Cu4In3Sn2Sb (P3m1)

This crystal was derived from Au4In3Sn2Sb (P3m1; itself a constructed crystal) by replacing Au by Cu.

VASP relaxed the cell in r2SCAN, with PBE PAW potentials (Cu, In_d, Sn_d, Sb), a 500 eV cutoff, Gaussian smearing of 0.1 eV. A copy was also relaxed with the machine-learned potential SevenNet-l3i5.

Computing times, on virtual CPUs of a shared Intel Xeon server
Method | k-points | One run
r2SCAN (VASP) | 8×8×2 | 4.2 min on 8 CPUs
MS0 (VASP) | 8×8×2 | 18 min on 2 CPUs
SevenNet-l3i5 | n/a | 1.5 s on 1 CPU
One run is the wall time to compute the 10-atom cell from scratch, at fixed geometry with those k-points, plus any analysis of its bands, orbitals and charges, which differs between methods.

The density of states is a broadened average over interpolated bands, and can be 20% or more from the value at the Fermi level itself.

The crystal is trigonal (P3m1). Its primitive cell in POSCAR format:
Cu4In3Sn2Sb
1.0
4.3058 0 0
-2.1529 3.7289 0
0 0 12.6525
In Sn Sb Cu
3 2 1 4
Direct
0 0 0.4261
0 0 0.7894
0.3333 0.6667 0.9253
0.3333 0.6667 0.2871
0.6667 0.3333 0.0983
0.6667 0.3333 0.6085
0 0 0.0084
0 0 0.2059
0.3333 0.6667 0.5074
0.3333 0.6667 0.7052

Property | r2SCAN | SevenNet-l3i5
Formation energy (eV/atom) | 0.013 | 0.014
Volume per atom (Å³) | 20.31 | 21.18
Bulk modulus (GPa) | n/a | 63
Density of states at E_F (states/eV per atom) | 0.34 | n/a

It has no band gap in r2SCAN.

At 0 K, SevenNet-l3i5 finds no imaginary vibration in a supercell of 40 atoms.